Relaxed structures: amorphous SiO2/HfO2 with an oxide layer of 75% Li and 25% Ag

Each slab has the added oxide between SiO2 below and HfO2 above. Learned potentials melted, quenched and relaxed it. DFT then relaxed only its middle, for up to 12 steps.

A slab (Ag2Hf24Li6O100Si24), relaxed in r2SCAN:
156
Lattice="10.5 0 0 0 10.5 0 0 0 28" pbc="T T F"
O 8.519 3.264 5.54
O 7.074 5.351 5.469
O 4.987 6.878 5.629
O 9.658 9.838 5.66
O 0.181 1.954 5.808
O 0.359 4.674 5.82
O 10.15 7.222 5.832
O 5.812 2.971 5.907
O 3.707 4.437 5.944
O 2.232 6.563 5.899
O 7.643 7.976 5.909
Si 7.146 3.866 6.137
Si 6.57 6.749 6.119
Si 9.993 3.36 6.231
Si 3.713 6.039 6.292
Si 9.18 8.419 6.336
Si 0.732 6.16 6.4
Si 0.029 0.477 6.46
O 3.584 1.677 6.552
Si 4.358 3.107 6.641
O 1.559 10.446 6.668
Si 2.772 0.63 7.51
O 6.54 6.491 7.708
O 9.819 3.483 7.843
O 7.267 3.893 7.762
O 9.779 0.637 7.904
O 3.912 6.239 7.896
O 0.684 6.24 8.03
O 9.44 8.628 7.955
O 3.672 9.899 8.112
O 4.418 3.445 8.211
O 2.139 1.494 8.738
Si 8.556 4.02 8.717
Si 5.299 6.483 8.719
O 8.817 5.601 9.04
Si 9.726 9.904 8.981
Si 10.365 6.121 9.435
O 5.157 7.966 9.366
Si 4.026 9.138 9.52
Si 4.41 3.851 9.758
O 0.585 9.908 9.804
O 8.379 9.997 9.837
O 5.223 5.29 9.854
O 8.51 3.024 9.985
O 2.808 3.754 10.107
O 2.686 8.385 10.085
Si 2.136 2.243 10.18
O 0.056 7.532 10.284
O 0.578 2.302 10.589
O 4.657 10.184 10.564
O 5.157 2.754 10.689
O 0.24 5.099 10.671
Si 1.218 8.698 10.684
Si 9.568 2.442 11.076
O 3.057 1.399 11.184
Li 8.567 7.746 11.206
Si 7.883 0.003 11.316
O 6.574 0.905 11.343
Si 4.791 1.204 11.292
O 9.109 1.04 11.753
Si 9.924 5.005 12.099
O 8.596 5.951 12.055
O 1.249 9.116 12.203
O 7.882 9.185 12.214
O 9.497 3.459 12.321
O 4.775 1.255 12.948
Li 6.223 2.81 12.981
Ag 5.409 9.393 13.009
Li 0.056 1.096 13.291
O 0.274 5.259 13.449
O 1.514 2.076 13.734
Li 8.916 9.133 13.735
Hf 7.654 6.283 13.885
O 1.549 7.42 13.956
Si 1.47 9.072 13.962
O 2.98 9.753 14.117
O 7.08 4.325 14.158
O 9.392 7.299 14.19
O 6.325 7.692 14.172
O 0.063 9.97 14.162
Hf 3.164 1.375 14.257
Si 0.304 6.55 14.458
O 4.259 2.848 15.155
Ag 0.644 3.364 15.381
O 8.232 9.457 15.568
O 1.397 8.982 15.797
O 7.793 6.107 15.889
Hf 6.482 8.703 15.949
O 0.37 6.114 16.005
O 2.483 0.824 16.17
Hf 7.113 4.153 16.16
O 5.246 10.319 16.225
O 9.515 1.253 16.331
Hf 10.082 9.827 16.25
O 2.529 4.525 16.355
Si 3.926 3.734 16.461
O 4.671 7.736 16.548
O 5.195 4.8 16.567
Hf 3.235 9.285 16.568
O 8.959 4.031 16.921
O 6.87 2.441 17.223
O 9.721 8.206 17.547
Hf 1.868 6.003 17.628
Hf 8.976 6.34 17.608
O 3.867 2.659 17.731
O 7.016 7.796 17.688
O 2.389 7.879 17.728
Hf 5.523 1.072 17.831
Hf 9.109 2.268 17.881
Hf 5.427 6.422 17.922
Hf 1.962 1.542 17.957
O 0.493 2.805 18.103
O 0.466 0.026 18.249
O 7.144 5.304 18.319
O 3.623 0.01 18.352
O 7.128 0.074 18.429
Li 8.228 8.999 18.413
O 0.135 5.54 18.472
O 3.667 5.522 18.47
Li 0.926 8.613 18.532
O 1.897 1.364 20.029
O 5.402 1.361 20.028
O 8.899 1.364 20.032
O 1.896 6.615 20.03
O 5.401 6.612 20.025
O 8.902 6.612 20.026
O 1.9 4.085 20.225
O 5.4 4.084 20.218
O 8.9 4.084 20.227
O 1.899 9.337 20.227
O 5.401 9.333 20.221
O 8.899 9.335 20.222
Hf 0.15 5.201 20.514
Hf 3.65 5.199 20.51
Hf 7.15 5.199 20.508
Hf 3.65 10.449 20.511
Hf 0.148 10.451 20.514
Hf 7.15 10.451 20.512
Hf 1.9 2.613 21.614
Hf 5.399 2.613 21.611
Hf 8.899 2.613 21.618
Hf 1.899 7.863 21.615
Hf 5.4 7.861 21.611
Hf 8.899 7.862 21.612
O 0.149 1.318 21.989
O 3.649 1.317 21.983
O 7.15 1.318 21.988
O 0.15 3.761 22.041
O 3.651 3.759 22.037
O 7.146 3.761 22.038
O 0.147 6.568 21.988
O 3.651 6.566 21.984
O 7.151 6.567 21.981
O 0.147 9.011 22.039
O 3.65 9.008 22.038
O 7.148 9.009 22.039

A slab (Ag2Hf24Li6O100Si24), relaxed in r2SCAN:
156
Lattice="10.5 0 0 0 10.5 0 0 0 28" pbc="T T F"
O 1.726 0.815 5.449
O 8.563 4.352 5.503
O 4.494 1.259 5.648
O 8.873 7.211 5.582
O 9.904 9.843 5.57
O 7.326 1.817 5.773
O 9.898 2.016 5.808
O 2.766 3.223 5.831
Si 0.227 0.651 6.112
Si 2.967 1.622 6.142
O 5.592 3.574 6.054
O 6.58 5.995 6.112
Si 8.563 2.838 6.189
Si 8.208 5.837 6.159
Si 5.797 2.002 6.316
O 1.761 5.754 6.335
Si 9.53 8.482 6.398
Si 2.728 4.519 6.784
Si 5.654 4.928 6.92
O 4.114 5.325 7.046
O 0.451 7.987 6.952
Si 1.43 6.865 7.486
O 8.553 8.902 7.611
O 0.432 0.506 7.727
O 2.876 1.287 7.736
O 8.64 5.703 7.73
O 8.455 3.114 7.802
O 5.712 1.647 7.887
O 4.444 9.716 7.932
O 2.737 7.598 8.117
O 2.188 3.916 8.199
O 6.353 4.644 8.366
Si 7.969 4.474 8.576
Si 5.326 0.333 8.746
Si 1.719 0.686 8.711
O 0.811 6.047 8.738
Si 3.478 8.793 8.859
O 6.681 10.021 9.029
Si 8.082 9.222 9.109
O 2.211 9.731 9.289
Si 1.373 4.666 9.41
O 7.325 7.754 9.523
O 0.174 3.711 9.905
O 1.885 1.592 10.04
O 4.513 8.237 10.013
O 4.503 0.73 10.108
O 8.355 4.636 10.146
O 9.021 9.651 10.301
Si 6.037 7.982 10.547
O 2.272 5.061 10.719
Si 3.316 1.565 10.858
Li 8.096 6.446 10.852
O 3.901 3.068 10.983
Si 9.537 3.855 11.08
O 6.082 6.523 11.264
O 6.632 9.118 11.548
O 8.863 2.555 11.681
Si 3.181 4.258 11.808
Si 8.289 9.233 11.78
O 8.805 7.742 12.1
O 10.144 4.763 12.277
O 2.921 1.096 12.368
O 4.223 5.228 12.502
Ag 0.368 7.054 12.694
O 8.543 10.452 12.723
Si 5.547 6.108 12.755
O 2.294 3.565 13.009
Hf 8.211 1.798 13.474
O 6.768 5.414 13.528
O 5.124 7.47 13.477
Si 2.201 1.972 13.591
Li 8.244 6.843 13.652
O 0.594 1.959 13.841
O 6.374 2.398 13.842
Li 5.005 1.002 14.25
Hf 0.081 4.198 14.304
O 8.823 3.392 14.63
O 9.908 6.066 14.744
O 5.953 9.654 14.658
Si 4.947 8.325 14.835
O 3.061 1.526 14.887
O 8.21 8.275 15.001
O 3.424 8.756 15.039
O 8.22 0.591 15.131
Hf 6.458 4.059 15.116
O 4.585 4.399 15.418
Si 7.473 9.671 15.361
O 1.435 3.894 15.726
Ag 10.478 1.179 15.814
O 5.226 7.53 16.236
Hf 8.949 6.84 16.345
O 7.242 5.732 16.469
O 6.873 2.936 16.743
O 1.697 9.701 16.734
Hf 3.082 4.437 16.818
O 2.338 6.396 16.815
Hf 2.842 0.924 16.908
O 7.251 9.745 16.942
Hf 3.214 8.221 17.055
Li 7.914 1.099 17.251
O 4.288 10.2 17.3
O 3.86 2.552 17.49
Li 8.249 4.291 17.504
O 9.79 5.383 17.485
O 10.034 8.014 17.575
O 9.77 0.809 17.819
O 4.62 4.878 18.13
Hf 5.955 6.362 18.177
Hf 0.858 6.247 18.318
Hf 0.4 9.762 18.291
Hf 5.707 2.998 18.355
Hf 5.916 9.591 18.374
Li 0.374 2.295 18.643
O 4.575 7.93 18.557
O 1.83 0.924 18.685
O 1.868 4.56 18.668
O 6.586 1.073 18.765
O 7.153 7.93 18.788
O 1.833 8.087 18.784
O 7.02 4.554 18.854
O 0.61 2.771 20.419
O 5.859 2.771 20.425
O 0.608 6.273 20.42
O 5.857 6.274 20.425
O 0.607 9.771 20.42
O 5.856 9.772 20.426
O 3.138 2.772 20.619
O 8.387 2.773 20.622
O 3.136 6.272 20.619
O 8.385 6.275 20.623
O 3.135 9.773 20.62
O 8.384 9.773 20.623
Hf 2.024 1.023 20.903
Hf 7.274 1.023 20.911
Hf 2.025 4.521 20.904
Hf 7.275 4.523 20.909
Hf 2.023 8.022 20.904
Hf 7.271 8.024 20.912
Hf 4.61 2.771 22.009
Hf 9.862 2.772 22.007
Hf 4.608 6.271 22.009
Hf 9.861 6.273 22.007
Hf 4.607 9.772 22.01
Hf 9.861 9.772 22.007
O 0.655 1.023 22.375
O 3.463 1.023 22.432
O 5.904 1.022 22.382
O 8.715 1.023 22.435
O 0.656 4.52 22.375
O 3.464 4.522 22.433
O 5.905 4.521 22.38
O 8.717 4.525 22.435
O 0.656 8.023 22.378
O 3.463 8.022 22.431
O 5.903 8.022 22.384
O 8.716 8.024 22.436

A slab (Ag2Hf24Li6O100Si24), relaxed in r2SCAN:
156
Lattice="10.5 0 0 0 10.5 0 0 0 27" pbc="T T F"
O 9.453 1.031 5.082
O 2.692 1.472 5.094
O 0.976 9.902 5.074
O 3.265 4.152 5.317
O 4.354 6.725 5.34
O 9.105 8.671 5.281
O 3.424 9.337 5.267
O 8.498 3.562 5.463
Si 9.963 10.041 5.593
O 0.69 3.065 5.712
Si 2.359 10.477 5.689
Si 2.338 2.895 5.844
O 5.934 4.643 5.752
O 8.193 6.123 5.807
Si 9.647 2.476 5.877
Si 4.397 5.188 5.955
Si 4.208 8.184 6.087
Si 7.524 4.675 6.192
Si 8.807 7.499 6.414
O 5.645 8.907 6.365
O 9.979 10.101 7.215
O 2.252 0.192 7.321
O 10.143 7.243 7.277
O 9.347 2.107 7.44
O 2.799 2.696 7.401
O 3.351 7.867 7.44
O 3.961 5.355 7.523
O 7.769 8.031 7.521
O 7.481 0.161 7.567
Si 6.704 9.219 7.55
O 7.533 4.379 7.778
Si 9.003 0.622 7.997
Si 2.952 1.328 8.266
Si 3.072 6.487 8.275
O 1.5 6.109 8.409
O 4.458 0.77 8.529
Si 10.449 6.481 8.726
O 5.937 9.211 8.938
O 9.592 5.106 9.121
Si 8.057 4.458 9.276
O 9.44 0.519 9.531
O 2.123 1.214 9.651
O 3.747 6.936 9.682
Si 5.224 10.443 9.69
Li 0.957 9.936 9.805
O 7.963 2.975 9.924
O 7.016 5.371 10.079
O 10.274 7.35 10.105
O 6.24 0.931 10.421
O 2.407 3.738 10.507
O 4.223 9.56 10.652
Li 0.691 4.426 10.816
Si 4.468 7.901 10.782
O 6.079 7.654 10.911
Si 9.815 1.101 11.037
Si 1.941 2.286 10.962
O 0.251 2.427 10.976
Si 7.182 2.094 11.091
Si 6.802 6.282 11.407
Ag 4.381 3.629 11.481
O 0.261 10.408 11.534
Si 9.915 6.968 11.749
O 8.428 1.311 11.81
O 8.339 6.512 11.896
O 6.381 2.953 12.138
O 0.461 5.772 12.143
O 3.783 7.507 12.15
O 2.564 1.683 12.28
O 5.663 5.635 12.39
Li 3.196 10.456 12.411
O 10.022 8.296 12.611
Si 0.481 9.593 13.024
O 2.025 9.341 13.125
Si 4.324 6.335 13.161
O 3.028 5.34 13.252
Si 1.382 5.465 13.652
Li 1.934 2.345 14.097
Ag 6.912 2.434 14.126
O 0.915 4.008 14.15
O 10.259 10.4 14.19
O 1.105 6.839 14.415
O 4.871 7.086 14.417
Li 2.644 8.373 14.616
Li 8.516 9.212 14.74
O 1.667 1.809 15.967
O 6.934 8.964 16.02
O 4.428 1.844 16.105
O 6.919 1.825 16.104
O 9.66 1.9 16.077
O 9.641 5.367 16.06
O 9.622 8.74 16.094
O 1.638 8.892 16.139
O 4.369 8.973 16.132
O 4.38 5.219 16.193
O 6.828 5.306 16.167
Hf 0.274 0.108 16.315
O 1.636 5.305 16.347
Hf 0.326 3.644 16.362
Hf 0.371 7.054 16.437
Hf 5.5 7.052 16.381
Hf 5.526 0.1 16.598
Hf 5.52 3.596 16.63
Hf 2.904 1.83 17.625
Hf 8.311 1.869 17.65
Hf 8.25 5.368 17.614
Hf 8.226 8.794 17.646
Hf 3.003 5.322 17.721
Hf 2.949 8.886 17.673
O 9.341 0.079 17.792
O 4.085 7.113 17.817
O 9.358 3.628 17.863
O 9.358 7.071 17.919
O 1.543 0.144 18.049
O 4.095 0.135 18.002
O 4.094 3.53 18.026
O 6.809 7.151 18.046
O 6.823 0.106 18.123
O 1.544 3.477 18.074
O 6.838 3.547 18.132
O 1.582 7.152 18.117
O 2.713 1.848 19.785
O 7.964 1.847 19.787
O 2.713 5.341 19.784
O 7.963 5.344 19.788
O 2.712 8.847 19.781
O 7.961 8.845 19.786
O 5.435 1.843 19.975
O 0.185 1.85 19.982
O 0.184 5.346 19.979
O 5.435 5.339 19.98
O 0.184 8.847 19.981
O 5.434 8.841 19.978
Hf 1.3 0.098 20.267
Hf 6.551 0.093 20.268
Hf 1.303 3.598 20.27
Hf 6.553 3.592 20.268
Hf 1.298 7.096 20.265
Hf 6.549 7.091 20.269
Hf 3.967 1.841 21.369
Hf 9.216 1.847 21.372
Hf 3.964 5.339 21.369
Hf 9.216 5.344 21.372
Hf 3.962 8.841 21.366
Hf 9.212 8.845 21.371
O 2.67 0.093 21.74
O 7.919 0.095 21.743
O 2.672 3.596 21.745
O 7.921 3.595 21.745
O 2.668 7.096 21.736
O 7.918 7.098 21.744
O 5.111 0.092 21.79
O 10.361 0.097 21.793
O 5.114 3.588 21.794
O 10.364 3.598 21.798
O 5.109 7.09 21.793
O 10.36 7.094 21.794

A slab (Ag2Hf24Li6O100Si24), relaxed in r2SCAN:
156
Lattice="10.5 0 0 0 10.5 0 0 0 28" pbc="T T F"
O 9.097 1.572 5.312
O 8.231 4.339 5.401
O 7.171 6.848 5.402
O 8.261 9.441 5.458
O 0.413 10.182 5.702
Si 9.341 0.075 5.963
Si 8.939 3.014 6.104
O 5.529 4.785 6.073
Si 7.1 5.345 6.083
Si 7.196 8.347 6.09
O 5.653 8.899 6.108
O 3.192 10.084 6.053
O 5.599 0.946 6.287
O 2.897 3.779 6.525
O 10.487 3.394 6.615
Si 4.717 10.113 6.673
Si 1.708 10.411 6.685
O 1.726 1.472 7.124
O 7.702 2.66 7.128
Si 4.393 4.19 7.131
Si 1.526 3.075 7.189
Si 6.295 1.896 7.425
O 9.164 0.213 7.581
O 7.541 5.536 7.642
O 7.702 8.119 7.62
O 5.116 2.912 7.827
O 1.435 9.415 7.941
O 4.487 10.1 8.282
O 4.138 5.215 8.364
O 6.744 0.899 8.616
Si 7.386 6.855 8.586
O 1.603 3.578 8.722
Si 8.28 0.438 8.901
O 5.848 6.997 9.085
O 3.058 7.341 9.172
Si 1.976 8.607 9.31
Si 4.392 6.402 9.43
O 0.129 5.531 9.451
O 8.888 1.808 9.621
O 8.517 6.969 9.707
Li 4.987 2.928 9.939
Si 1.263 4.532 9.902
Si 4.205 10.486 9.866
O 6.685 3.521 10.007
O 0.603 7.993 10.037
O 8.072 9.808 10.033
O 2.809 9.636 10.234
O 3.905 1.48 10.263
Si 10.004 6.805 10.272
Si 7.846 2.662 10.609
O 5.451 9.899 10.773
O 4.603 5.844 10.95
O 2.039 4.548 11.197
Si 7.007 10.269 11.232
O 7.194 1.388 11.48
O 8.804 3.713 11.502
O 9.708 6.282 11.802
Li 3.028 1.349 11.987
O 7.116 5.767 12.159
Si 8.609 5.099 12.326
Si 5.506 5.864 12.321
O 7.261 9.459 12.563
Li 2.928 4.343 12.721
Ag 9.302 8.459 12.825
O 5.048 7.26 13.048
O 9.779 0.121 13.127
Li 5.658 9.123 13.175
O 3.858 2.434 13.3
O 4.998 4.633 13.253
O 1.947 0.808 13.542
Ag 7.954 1.09 13.943
O 8.967 4.828 13.874
O 1.553 4.035 13.987
Si 0.476 0.382 14.123
Si 5.026 3.21 14.118
O 2.761 7.821 14.278
O 6.471 2.667 14.507
Si 4.346 7.564 14.527
Hf 2.349 2.381 14.823
O 0.375 6.781 14.809
O 0.232 1.82 14.967
O 5.082 8.935 15.012
O 0.724 9.466 14.98
Hf 0.14 4.84 15.082
Li 7.787 3.862 15.172
Si 1.394 7.997 15.154
O 4.669 6.298 15.432
O 4.238 3.169 15.598
O 9.326 3.834 16.393
O 2.038 1.288 16.602
O 1.472 3.958 16.574
O 1.705 7.854 16.723
O 6.98 0.676 16.77
O 7.012 7.635 16.807
O 6.577 4.263 16.881
Hf 5.823 9.401 16.923
O 9.795 0.518 17.051
Hf 0.089 2.277 17.089
Hf 5.599 2.294 17.137
Hf 5.588 6.115 17.188
O 4.526 0.42 17.351
Li 0.358 9.477 17.418
O 4.547 8.046 17.738
O 3.875 5.644 18.07
O 9.213 5.893 18.212
Hf 2.85 0.855 18.346
O 3.961 2.712 18.289
Hf 2.519 4.216 18.347
Hf 8.154 4.212 18.306
Hf 8.306 0.507 18.384
Hf 2.708 7.552 18.387
Hf 8.231 7.577 18.471
O 9.199 2.467 18.591
O 9.336 9.172 18.554
O 1.412 2.406 18.834
O 6.681 2.425 18.808
O 1.936 9.501 18.771
O 6.771 9.453 18.807
O 1.521 5.931 18.9
O 6.727 5.944 18.907
O 2.681 0.679 20.5
O 7.933 0.687 20.506
O 2.683 4.183 20.501
O 7.933 4.177 20.506
O 2.683 7.681 20.505
O 7.932 7.681 20.506
O 0.154 0.681 20.695
O 5.405 0.682 20.696
O 0.156 4.182 20.697
O 5.405 4.18 20.699
O 0.154 7.682 20.699
O 5.406 7.681 20.7
Hf 1.27 2.432 20.982
Hf 6.523 2.431 20.992
Hf 1.271 5.932 20.987
Hf 6.52 5.93 20.989
Hf 1.27 9.431 20.985
Hf 6.52 9.433 20.987
Hf 3.933 0.68 22.085
Hf 9.186 0.681 22.09
Hf 3.933 4.179 22.088
Hf 9.186 4.18 22.09
Hf 3.934 7.68 22.089
Hf 9.185 7.681 22.089
O 2.639 2.432 22.455
O 5.081 2.429 22.514
O 7.89 2.434 22.469
O 10.334 2.43 22.51
O 2.639 5.931 22.462
O 5.081 5.929 22.513
O 7.89 5.932 22.462
O 10.332 5.931 22.513
O 2.64 9.435 22.46
O 5.08 9.431 22.511
O 7.89 9.435 22.46
O 10.332 9.431 22.513

A slab (Ag2Hf24Li6O100Si24), relaxed in r2SCAN:
156
Lattice="10.5 0 0 0 10.5 0 0 0 28" pbc="T T F"
O 8.244 7.063 5.249
O 8.393 4.509 5.259
O 7.973 9.884 5.334
O 0.347 5.81 5.47
O 7.394 2.097 5.601
O 5.726 4.216 5.734
O 3.001 4.612 5.763
Si 9.213 5.822 5.786
O 9.852 1.128 5.938
Si 7.237 3.66 6.038
Si 8.248 0.815 6.11
Si 8.273 8.459 6.091
O 0.649 3.451 6.181
Si 1.443 4.853 6.274
O 4.195 2.248 6.37
Si 4.308 3.884 6.458
O 9.821 8.393 6.527
Si 0.405 1.994 6.818
O 1.873 1.411 7.068
O 1.326 9.439 7.338
O 9.158 5.789 7.412
Si 3.43 1.327 7.458
O 7.431 8.527 7.506
O 3.8 10.243 7.563
O 7.784 0.582 7.664
O 7.485 3.846 7.651
O 1.698 5.361 7.804
Si 0.031 8.687 7.93
O 4.382 4.26 8.062
O 3.086 7.684 8.125
O 10.147 2.132 8.213
Si 2.68 9.255 8.185
Si 8.338 4.94 8.509
Si 7.905 9.722 8.545
Si 1.965 6.646 8.743
O 0.535 7.417 8.8
O 3.798 1.893 8.93
O 9.495 9.501 8.874
Si 4.63 3.207 9.347
O 7.378 5.835 9.428
O 9.467 4.394 9.489
Si 10.065 2.911 9.619
O 2.295 9.704 9.688
O 6.12 2.627 9.79
O 7.207 10.486 9.848
O 1.089 3.25 10.104
O 2.095 5.89 10.195
O 8.816 2.114 10.334
Si 7.266 1.549 10.374
O 3.751 3.87 10.526
O 6.616 8.019 10.713
Si 2.188 4.3 10.759
Si 7.394 6.683 10.819
Li 0.086 7.588 10.961
Si 2.099 9.869 11.271
O 8.975 6.933 11.489
O 1.555 0.822 11.817
O 0.656 9.168 11.796
O 6.947 1.477 11.978
O 3.407 9.249 11.963
O 7.101 5.71 12.158
O 1.873 4.208 12.313
Li 6.101 8.691 12.336
O 9.38 0.659 12.704
Si 0.375 0.059 12.758
Si 8.473 6.303 12.959
Si 7.876 1.007 13.276
Li 7.626 3.957 13.256
Si 3.573 8.704 13.542
O 4.098 4.767 13.572
O 4.909 7.798 13.642
Ag 4.943 1.435 13.681
O 9.27 5.135 13.664
Si 2.654 4.1 13.76
O 2.244 7.814 13.819
O 7.191 10.141 13.817
O 8.102 7.397 14.096
O 2.783 2.533 14.236
O 0.909 10.39 14.229
O 7.807 2.273 14.274
O 3.623 10.068 14.413
Li 10.471 4.081 14.641
O 1.646 4.92 14.726
O 6.928 4.828 14.766
Hf 5.051 5.954 14.882
Hf 2.302 0.911 15.319
Hf 1.713 6.867 15.423
Hf 7.484 8.934 15.416
O 10.165 6.939 15.846
O 5.436 1.646 15.943
Hf 8.357 5.835 15.927
Hf 6.739 3.14 16.017
O 3.55 6.503 16.049
O 6.284 7.174 15.984
O 0.625 1.774 16.061
O 9.133 9.771 16.199
O 4.978 4.298 16.253
O 9.793 4.391 16.349
O 6.199 9.65 16.726
O 1.485 8.362 16.825
O 3.199 0.509 17.088
Hf 9.708 1.084 17.152
O 7.914 1.903 17.191
O 7.457 4.628 17.349
O 8.148 7.551 17.274
Hf 10.098 8.177 17.512
O 2.238 4.303 17.574
Hf 5.02 0.729 17.66
Hf 0.369 4.327 17.947
Hf 4.113 4.516 18.009
Hf 6.104 7.875 17.964
Ag 2.835 8.543 18.434
O 10.37 10.099 18.385
O 4.973 2.702 18.518
O 0.167 6.293 18.53
O 4.866 6.342 18.549
Li 8.094 3.075 18.619
O 10.331 2.54 18.665
Li 7.468 5.33 19.032
O 5.283 9.498 18.976
O 6.957 7.103 19.688
O 9.305 8.098 19.808
O 8.712 4.141 20.07
O 3.559 4.466 20.233
O 6.19 1.085 20.341
Hf 9.984 9.997 20.307
O 3.576 1.087 20.392
O 8.897 1.189 20.37
O 6.087 4.532 20.351
O 3.626 7.936 20.357
O 0.805 4.559 20.575
Hf 0.135 6.556 20.558
Hf 5.066 2.813 20.728
Hf 10.234 2.757 20.835
Hf 5.173 6.347 20.758
O 0.877 0.9 20.9
O 0.898 8.504 21.105
Hf 4.973 10.026 21.071
Hf 7.748 7.768 21.43
O 5.772 8.295 21.56
Hf 7.659 4.46 21.753
O 9.051 6.192 21.766
Hf 7.527 1.147 21.906
Hf 2.353 4.562 21.878
O 8.487 9.668 21.868
Hf 2.452 1.283 22.039
Hf 2.593 7.909 22.015
O 6.42 2.899 22.236
O 3.7 2.883 22.268
O 6.621 6.134 22.256
O 3.778 6.175 22.277
O 1.323 6.318 22.319
O 8.896 2.816 22.388
O 1.222 2.892 22.44
O 3.154 9.864 22.463
O 5.91 0.203 22.646

A slab (Ag2Hf24Li6O100Si24), relaxed in r2SCAN:
156
Lattice="10.5 0 0 0 10.5 0 0 0 28" pbc="T T F"
O 4.413 2.258 5.434
O 3.94 5.146 5.484
O 2.058 3.404 5.623
O 4.41 7.723 5.738
O 5.436 10.142 5.825
O 2.868 0.084 5.895
O 1.858 6.798 5.894
O 9.622 7.086 5.942
Si 3.628 3.621 5.968
O 0.536 1.276 6.132
O 7.02 7.79 6.1
Si 4.308 0.776 6.183
Si 3.434 6.524 6.22
O 0.703 9.109 6.313
Si 5.616 8.594 6.389
O 10.113 3.799 6.464
Si 0.883 2.815 6.552
O 7.891 5.193 6.573
Si 0.564 7.515 6.57
Si 1.424 10.497 6.631
Si 8.194 6.815 6.694
Si 8.693 3.921 7.237
O 8.135 2.381 7.285
O 3.928 3.719 7.557
O 4.317 1.161 7.774
O 3.536 6.479 7.83
O 5.439 8.671 8.006
O 1.507 2.741 8.068
O 0.491 7.145 8.166
O 1.609 0.13 8.253
O 6.822 0.281 8.303
O 8.406 7.182 8.274
Si 4.563 2.6 8.511
Si 7.302 1.797 8.569
O 6.127 2.892 8.609
O 8.848 4.271 8.798
Si 1.221 1.483 9.056
Si 9.74 7.282 9.213
Si 6.03 9.64 9.156
Si 4.111 6.411 9.334
Li 6.568 4.8 9.377
O 5.674 6.333 9.386
O 10.175 1.218 9.45
O 4.191 2.449 10.041
O 7.889 1.906 10.078
O 3.547 5.048 10.111
O 7.222 9.112 10.069
O 3.269 7.57 10.181
O 9.602 8.496 10.246
Si 9.176 4.639 10.339
O 9.937 6.037 10.258
O 5.007 10.169 10.314
O 1.855 1.685 10.529
Si 9.379 1.9 10.697
O 9.979 3.392 10.953
O 7.719 4.675 11.034
Si 8.154 8.45 11.145
Li 0.51 9.461 11.164
Si 3.231 2.122 11.285
O 7.431 7.106 11.567
Si 3.875 4.943 11.687
Si 2.971 7.724 11.774
Si 4.777 10.141 11.975
O 9.499 1.098 12.06
O 5.439 5.147 12.055
O 3.684 0.868 12.167
O 3.261 3.497 12.179
Si 6.995 5.653 12.154
O 1.574 8.404 12.18
O 4.157 8.679 12.338
O 3.098 6.183 12.44
O 8.69 9.202 12.431
O 5.949 10.394 13.018
Si 9.193 0.017 13.239
O 7.539 5.556 13.618
O 0.507 6.31 13.683
O 0.088 10.157 13.966
Hf 0.829 8.14 14.208
O 8.188 0.345 14.411
Ag 4.836 6.818 14.532
O 0.999 3.51 14.691
Hf 1.868 5.307 14.736
O 2.567 7.542 14.943
O 6.55 8.115 15.121
O 9.398 8.066 15.068
Hf 6.292 10.137 15.084
Ag 3.961 2.597 15.215
Hf 7.973 6.626 15.33
O 3.729 4.872 15.426
O 4.33 9.798 15.618
O 8.985 4.905 15.993
Hf 10.119 3.26 16.052
Hf 9.663 9.898 16.085
O 5.823 1.323 16.206
O 9.664 1.367 16.28
Li 6.425 3.141 16.308
O 6.393 5.162 16.265
O 1.043 9.148 16.269
O 1.09 5.745 16.46
Hf 3.073 8.806 16.657
O 7.731 9.929 16.755
Li 6.168 7.912 17.128
O 4.271 7.311 17.225
O 7.905 7.037 17.337
Hf 4.578 5.234 17.366
O 7.988 2.983 17.549
O 4.45 3.126 17.582
O 0.772 3.157 17.641
Hf 7.861 5.037 17.867
Hf 4.624 1.236 18.023
Hf 8.057 1.052 18.072
O 3.078 10.458 18.134
Hf 1.073 5.011 18.235
Li 0.841 1.316 18.399
O 9.708 0.039 18.529
O 6.269 0.317 18.697
O 2.95 5.201 18.676
O 6.1 5.164 18.739
O 9.684 5.303 18.74
Li 8.345 7.913 18.932
O 1.028 1.372 20.309
O 4.529 1.369 20.306
O 8.03 1.369 20.307
O 1.028 6.622 20.316
O 4.528 6.62 20.311
O 8.033 6.619 20.314
O 1.03 4.096 20.509
O 4.529 4.096 20.507
O 8.032 4.094 20.506
O 1.031 9.345 20.506
O 4.531 9.344 20.503
O 8.034 9.343 20.506
Hf 2.78 5.21 20.799
Hf 6.282 5.208 20.797
Hf 9.781 5.21 20.8
Hf 2.781 10.459 20.791
Hf 6.283 10.457 20.791
Hf 9.782 10.459 20.793
Hf 1.03 2.622 21.895
Hf 4.53 2.62 21.892
Hf 8.031 2.62 21.893
Hf 1.031 7.875 21.899
Hf 4.531 7.873 21.895
Hf 8.033 7.872 21.897
O 2.783 1.328 22.262
O 6.28 1.328 22.26
O 9.778 1.327 22.265
O 2.779 3.768 22.322
O 6.28 3.768 22.32
O 9.781 3.768 22.322
O 2.786 6.579 22.271
O 6.278 6.58 22.266
O 9.779 6.577 22.275
O 2.78 9.021 22.319
O 6.282 9.021 22.318
O 9.783 9.019 22.322
